Relaxed structures: amorphous La61Al39 oxynitride with 15% N

A learned potential made each cell by melting and quenching, and DFT then relaxed it at 0 K.

A cell of the glass, with its volume free (Al17La26N9O51), relaxed in r2SCAN+rVV10:
103
Lattice="11.6822 0 0 0 11.6822 0 0 0 11.6822" pbc="T T T"
O 3.57 3.721 0.167
Al 8.935 5.112 0.188
O 8.072 9.278 0.322
La 5.726 5.106 0.382
La 5.841 10.028 0.356
N 0.89 5.086 0.534
O 10.876 9.173 0.826
O 0.306 2.179 1.009
Al 11.355 3.844 0.955
N 9.571 6.641 1.03
Al 2.575 4.866 1.063
O 7.906 3.918 1.179
O 3.227 6.478 1.228
Al 9.293 8.429 1.241
La 0.809 7.355 1.35
La 10.991 11.541 1.311
O 6.633 0.405 1.385
La 2.532 1.69 1.542
Al 2.814 10.176 1.515
O 9.192 1.56 1.567
O 1.459 11.285 1.862
N 4.11 11.228 2.336
O 10.512 3.957 2.501
Al 5.426 0.807 2.587
O 4.762 2.376 2.558
Al 8.854 3.22 2.582
O 2.309 8.876 2.625
O 2.591 4.031 2.69
O 6.04 9.149 2.798
O 5.273 5.202 2.857
O 8.843 8.66 2.992
La 8.337 0.018 3.096
Al 4.242 3.873 3.275
La 4.039 7.326 3.433
La 9.697 6.356 3.515
O 8.398 4.63 3.706
Al 5.032 10.339 3.694
O 10.692 11.04 3.683
O 0.313 6.266 3.823
O 8.355 2.124 3.93
Al 7.321 8.569 3.869
La 0.605 3.779 4.128
N 6.071 0.17 4.215
La 1.737 10.705 4.31
O 2.033 1.535 4.493
O 6.788 7.119 4.682
N 4.103 9.495 4.947
O 4.457 3.68 5.003
La 6.655 4.716 5.027
O 7.575 9.676 5.237
O 3.113 6.581 5.337
O 10.688 2.524 5.528
La 4.131 1.46 5.618
Al 8.961 2.177 5.6
La 10.146 10.007 5.677
O 10.042 7.59 5.815
Al 6.891 11.249 5.765
La 0.827 7.029 5.979
O 8.475 0.42 6.053
O 1.143 4.53 6.227
N 0.683 9.507 6.207
O 7.904 3.262 6.496
Al 4.124 10.181 6.604
O 2.721 11.373 6.663
La 6.176 7.868 6.899
La 0.839 2.048 6.968
La 3.446 4.945 6.964
N 5.714 11.023 7.114
O 5.756 5.609 7.165
O 3.428 2.598 7.434
Al 1.833 10.042 7.526
Al 9.654 7.59 7.555
O 3.348 9.041 7.752
O 8.069 6.932 7.909
O 11.022 0.807 8.078
O 9.518 9.308 8.151
O 11.069 6.998 8.402
La 8.87 0.039 8.62
La 7.451 4.227 8.648
Al 5.651 10.864 8.947
O 1.075 3.136 9.073
O 2.823 5.81 9.074
O 5.805 9.08 9.24
O 1.494 10.416 9.219
O 4.202 0.019 9.513
O 8.787 2.178 9.492
La 3.626 2.494 9.761
La 0.632 5.464 9.793
La 11.271 9.232 9.983
O 6.913 11.509 10.035
La 3.548 7.841 10.129
La 11.265 1.879 10.228
O 5.881 3.203 10.17
La 7.604 7.698 10.255
Al 2.755 11.1 10.326
N 7.677 5.468 10.598
O 10.357 11.384 10.638
O 1.117 7.649 10.708
O 2.157 0.969 10.943
O 10.233 3.993 11.27
La 7.557 1.891 11.406
O 5.587 7.376 11.402
N 3.321 9.817 11.509

A cell of the glass, with its volume free (Al17La26N9O51), relaxed in r2SCAN+rVV10:
103
Lattice="11.6461 0 0 0 11.6461 0 0 0 11.6461" pbc="T T T"
Al 7.531 3.757 0.116
O 9.21 4.301 0.169
La 11.213 8.02 0.202
Al 0.582 2.146 0.522
Al 4.836 5.116 0.492
O 3.865 6.574 0.528
O 4.52 0.66 0.59
Al 8.222 9.165 0.661
O 9.756 10.072 0.717
O 1.656 0.766 0.829
O 7.572 2.149 0.812
N 6.623 5.262 0.77
O 6.672 9.773 1.127
O 8.68 7.512 1.151
O 10.775 1.13 1.29
La 4.596 8.627 1.557
O 4.049 4.265 1.787
La 6.43 0.287 1.864
O 0.4 3.371 1.918
La 1.87 5.53 1.929
Al 7.596 6.316 1.904
La 3.322 2.078 2.043
O 2.5 9.72 1.978
La 9.462 2.743 2.235
La 0.381 11.064 2.332
N 0.299 7.742 2.569
O 8.736 5.447 2.915
O 6.476 7.335 2.916
Al 1.873 8.489 3.155
O 3.124 7.222 3.298
O 8.142 0.926 3.441
O 4.938 1.204 3.544
O 8.294 9.628 3.474
O 1.844 0.853 3.71
La 4.944 5.446 3.746
O 5.284 9.869 3.665
La 9.893 7.627 3.829
Al 6.721 8.876 3.88
O 2.653 3.826 4.035
O 10.646 11.354 4.118
Al 8.887 11.155 4.248
La 0.713 2.791 4.421
Al 8.55 4.746 4.503
O 9.762 3.388 4.563
O 1.842 9.448 4.683
La 3.598 11.291 4.729
N 6.833 4.295 4.987
La 6.765 1.819 5.261
O 7.023 8.292 5.511
O 9.267 5.917 5.615
N 4.322 5.887 5.893
N 10.088 8.722 5.868
N 8.234 11.061 5.975
La 0.022 10.47 6.116
La 2.686 7.572 6.222
Al 8.347 9.251 6.27
La 3.778 3.693 6.424
O 4.731 1.233 6.577
O 1.434 3.265 6.589
O 0.932 6.162 6.745
La 6.59 6.213 6.753
O 2.203 0.151 6.914
La 9.263 3.743 7.184
N 7.8 1.957 7.38
Al 8.729 0.372 7.467
O 10.507 0.685 7.453
La 10.464 7.098 7.546
Al 1.022 4.671 7.615
O 0.784 8.879 7.743
Al 3.603 0.673 7.828
O 5.475 3.871 7.923
O 8.076 8.631 7.945
O 3.873 8.19 8.092
O 8.404 5.621 8.2
La 0.632 1.719 8.416
N 11.179 4.079 8.406
O 2.352 4.749 8.827
O 3.163 2.047 8.943
La 6.378 1.587 9.046
O 4.521 11.327 8.957
La 5.611 9.206 9.064
N 8.159 11.387 9.181
O 5.861 6.425 9.311
Al 8.684 9.631 9.26
Al 0.51 9.678 9.26
Al 5.69 4.686 9.404
O 10.415 9.575 9.555
O 0.82 11.359 9.678
Al 2.939 3.503 9.97
O 7.027 3.74 10.085
O 10.35 6.739 10.073
La 2.896 7.148 10.092
La 8.087 6.388 10.34
O 11.278 2.148 10.627
O 4.406 4.305 10.585
O 7.861 8.793 10.577
O 1.381 8.914 10.583
La 11.244 4.585 10.651
La 10.062 0.186 10.771
O 4.251 9.063 10.883
La 2.961 11.086 10.991
O 1.906 3.227 11.348
O 1.103 6.217 11.564

A cell of the glass, with its volume free (Al17La26N9O51), relaxed in r2SCAN+rVV10:
103
Lattice="11.5958 0 0 0 11.5958 0 0 0 11.5958" pbc="T T T"
O 2.761 8.332 0.105
O 10.935 10.648 0.399
O 1.613 2.127 0.66
O 10.44 3.868 0.946
O 5.356 9.418 0.917
La 4.38 0.789 1.005
Al 8.661 4.204 1.048
O 8.777 6.062 1.04
O 8.922 1.225 1.164
N 4.279 3.517 1.16
La 3.392 6.061 1.348
O 2.362 11.045 1.509
La 0.914 9.221 1.719
La 11.143 1.517 1.847
Al 2.647 3.002 1.833
O 5.889 6.152 1.803
La 8.766 10.646 1.97
O 1.907 4.443 2.478
O 0.505 7.129 2.574
Al 5.506 9.451 2.642
O 8.12 4.022 2.733
La 11.202 4.961 2.949
O 7.159 8.895 3.008
O 5.448 11.219 2.987
La 7.66 6.544 3.146
O 10.806 10.946 3.098
O 3.108 1.928 3.158
La 5.735 3.773 3.186
O 4.064 8.802 3.401
N 11.113 2.603 3.892
O 1.149 9.548 4.037
La 2.876 11.238 3.993
O 4.109 5.911 4.107
O 8.262 11.367 4.078
Al 6.579 0.186 4.23
O 6.585 1.908 4.351
O 9.673 6.509 4.487
Al 4.152 7.592 4.671
La 2.668 4.015 4.816
Al 11.37 10.53 4.768
La 0.412 7.572 4.939
La 8.831 2.685 4.976
O 0.666 5.209 5.063
O 7.283 5.165 5.094
Al 0.247 1.878 5.406
O 4.818 3.504 5.459
La 7.959 9.347 5.508
O 5.638 7.919 5.593
N 0.754 0.168 5.669
Al 8.745 5.857 5.836
O 6.293 10.962 5.763
O 2.893 7.856 5.932
N 10.396 9.438 5.945
N 3.742 0.13 6.102
O 1.697 2.486 6.421
O 10.668 2.326 6.648
La 5.352 5.419 6.577
La 5.676 1.7 6.737
O 9.436 4.571 6.717
Al 2.148 0.696 6.787
O 8.364 7.192 6.877
O 8.089 1.757 7.036
O 2.894 5.265 7.099
La 4.672 9.762 7.083
La 0.191 4.449 7.211
O 0.553 6.916 7.337
Al 2.36 6.931 7.393
O 7.225 9.325 7.922
La 10.135 0.602 8.032
La 10.404 8.282 8.032
O 6.198 3.755 8.232
Al 7.383 7.6 8.28
O 5.829 6.831 8.397
O 2.334 0.17 8.491
O 5.358 0.072 8.591
La 8.472 3.502 8.725
N 2.876 7.71 8.94
Al 3.852 0.531 9.335
O 9.846 10.218 9.283
O 10.806 4.425 9.359
Al 4.527 7.263 9.499
O 8.441 7.135 9.613
O 0.071 1.439 9.678
O 8.501 1.21 9.781
La 7.189 10.741 9.825
O 3.684 2.118 10.039
O 5.29 8.793 10.052
La 1.371 3.445 10.359
Al 1.724 7.473 10.403
N 11.577 8.291 10.503
La 5.321 3.82 10.574
O 3.676 10.995 10.71
La 1.189 11.426 10.67
O 4.819 6.153 10.842
Al 10.2 9.494 10.863
N 1.504 5.7 11.042
La 10.649 6.027 11.006
N 7.668 3.577 11.231
Al 4.13 9.38 11.275
Al 7.934 1.753 11.4
O 6.442 0.774 11.534
O 8.545 9.276 11.541
La 6.936 7.344 11.569

A cell of the glass, with its volume free (Al17La26N9O51), relaxed in r2SCAN+rVV10:
103
Lattice="11.5525 0 0 0 11.5525 0 0 0 11.5525" pbc="T T T"
O 4.986 2.875 0.037
O 9.008 10.68 0.007
La 1.734 10.853 0.026
La 3.332 7.11 0.101
O 9.553 7.301 0.161
O 10.905 2.905 0.356
Al 6.736 3.143 0.442
O 7.146 7.989 0.505
N 2.309 2.342 0.56
La 9.619 4.823 0.684
O 0.534 5.592 0.73
O 11.367 11.546 0.902
Al 7.933 0.073 1.083
O 5.174 5.987 1.085
N 1.549 8.725 1.158
Al 8.633 7.752 1.694
O 4.47 8.792 1.681
Al 6.237 9.03 1.684
La 4.842 0.54 1.794
La 3.766 4.015 1.887
N 6.66 10.72 1.997
La 0.606 2.005 2.139
Al 10.312 10.699 2.097
O 6.791 3.394 2.21
O 2.824 11.067 2.203
O 9.16 0.509 2.318
O 8.769 6.113 2.331
O 2.826 6.257 2.283
Al 2.817 9.314 2.335
Al 1.163 5.681 2.416
O 9.599 9.094 2.381
O 1.594 4.026 2.957
O 6.963 8.007 2.955
N 4.538 2.244 3.426
La 4.777 7.11 3.619
O 11.333 10.899 3.581
O 10.39 3.553 3.74
O 0.109 6.231 3.704
Al 5.966 3.383 3.793
O 2.86 8.725 3.994
O 4.865 4.826 4.164
La 8.905 1.807 4.252
La 0.325 8.466 4.37
O 1.617 1.521 4.498
La 9.254 5.616 4.453
Al 3.384 1.806 4.732
La 7.766 9.421 4.67
Al 0.431 0.265 4.925
O 9.73 8.021 5.131
La 0.749 4.057 5.212
N 7.072 3.284 5.257
O 5.628 8.667 5.368
N 7.827 0.146 5.687
Al 3.935 4.697 5.733
O 2.483 5.694 5.706
O 4.101 0.61 5.818
O 10.696 1.125 5.753
O 3.16 3.117 5.933
La 3.632 9.901 5.898
O 1.191 10.702 6.013
O 7.588 6.158 6.055
Al 6.784 4.64 6.503
O 10.515 5.118 6.601
La 6.214 1.462 6.713
O 0.72 8.024 6.762
N 5.042 5.216 7.072
La 9.404 11.224 7.221
La 9.918 7.408 7.405
O 8.156 9.083 7.367
La 6.221 7.473 7.494
La 2.08 1.516 7.672
O 3.965 8.372 7.661
La 2.372 6.598 7.86
O 0.732 3.485 8.016
O 7.283 4.08 8.11
Al 10.987 4.643 8.231
La 0.968 9.856 8.245
O 3.087 11.005 8.197
O 8.433 0.842 8.833
O 5.735 1.758 8.985
O 0.223 6.068 9.012
O 8.22 6.651 8.979
O 0.39 0.439 9.239
O 10.519 9.024 9.225
La 5.062 4.134 9.278
O 3.113 2.603 9.403
Al 8.185 4.914 9.36
O 9.825 4.237 9.512
La 4.434 9.837 9.571
O 6.547 10.633 9.782
Al 6.947 0.831 9.867
O 2.174 8.744 9.943
O 2.99 5.405 10.041
O 5.481 7.24 10.096
La 8.293 9.002 10.1
La 1.243 3.871 10.495
La 10.081 1.124 10.623
Al 3.636 1.888 10.916
N 7.254 4.744 11.007
O 3.938 0.16 11.059
La 0.091 7.657 11.051
Al 6.389 6.404 11.427
N 7.479 1.507 11.531

A cell of the glass, with its volume free (Al17La26N9O51), relaxed in r2SCAN+rVV10:
103
Lattice="11.5737 0 0 0 11.5737 0 0 0 11.5737" pbc="T T T"
O 4.607 0.952 0.135
O 1.769 4.582 0.103
O 9.925 10.919 0.182
N 4.131 7.391 0.294
O 9.149 2.432 0.437
Al 8.902 6.827 0.508
La 3.025 2.668 0.835
Al 5.799 6.823 0.859
La 7.776 9.7 1.133
O 5.711 4.994 1.176
O 7.201 0.722 1.333
La 11.374 5.628 1.541
Al 5.472 0.46 1.609
N 9.884 8.012 1.56
La 11.332 0.702 1.665
O 8.501 5.551 1.718
N 5.323 10.23 1.773
Al 8.286 1.958 1.904
O 11.428 3.419 2.13
O 1.069 7.528 2.146
O 7.339 3.273 2.528
Al 6.946 5.112 2.516
La 3.267 6.766 2.49
O 0.304 10.254 2.537
O 6.251 6.97 2.603
O 4.619 1.602 2.697
Al 11.283 8.614 2.658
O 1.856 1.711 2.791
O 9.431 1.287 3.021
Al 1.089 3.222 3.358
O 2.344 4.519 3.458
O 7.814 9.547 3.494
Al 3.246 1.272 3.759
O 10.589 5.745 3.768
La 8.67 7.345 3.779
La 5.389 9.654 4.069
La 9.626 3.641 4.333
O 7.341 5.116 4.268
O 3.626 7.985 4.316
O 10.908 8.542 4.359
O 3.182 11.305 4.521
La 6.021 2.557 4.621
O 6.151 0.26 4.808
O 0.207 2.83 4.767
La 8.54 11.391 4.778
O 3.425 2.539 5.024
La 1.049 10.356 5.056
Al 3.082 4.33 5.152
O 8.171 2.148 5.397
O 4.721 5.052 5.455
Al 6.41 5.661 5.646
La 0.129 6.724 5.615
O 6.575 7.414 5.807
O 10.742 11.523 5.776
O 9.344 7.007 6.265
N 1.922 4.985 6.378
La 3.76 7.782 6.626
N 1.574 8.604 6.596
O 8.203 9.687 6.628
O 4.798 9.809 6.643
La 4.046 0.497 6.715
O 10.089 4.054 6.776
Al 7.975 7.968 6.767
O 5.579 2.298 7.012
La 0.481 2.644 6.982
O 7.042 4.814 7.035
O 1.806 0.663 7.234
La 7.977 2.621 7.639
La 10.151 10.851 7.83
Al 1.604 5.533 8.07
La 4.957 4.241 8.209
O 0.295 6.755 8.21
O 8.054 0.32 8.297
La 6.416 10.129 8.336
La 9.522 5.736 8.373
Al 1.075 8.468 8.371
O 7.79 7.705 8.501
O 10.937 1.425 8.981
O 0.952 4.12 9.002
O 4.403 0.074 9.123
N 3.137 5.731 9.084
N 0.064 9.779 9.166
O 5.114 8.018 9.256
O 8.967 3.745 9.475
La 1.587 0.361 9.599
O 6.338 5.446 9.644
O 2.362 8.349 9.622
Al 6.631 7.179 9.731
O 6.436 2.316 9.904
Al 4.83 1.548 10.049
N 3.543 2.865 9.956
Al 2.445 4.324 10.063
Al 3.642 7.201 10.067
La 8.35 0.655 10.566
O 6.838 10.46 10.591
La 11.001 3.248 10.652
O 10.001 5.889 11.023
La 7.361 4.11 11.205
La 4.21 9.914 11.314
N 7.273 7.399 11.445
La 0.21 9.176 11.355
O 1.008 1.746 11.471
O 1.941 10.603 11.482
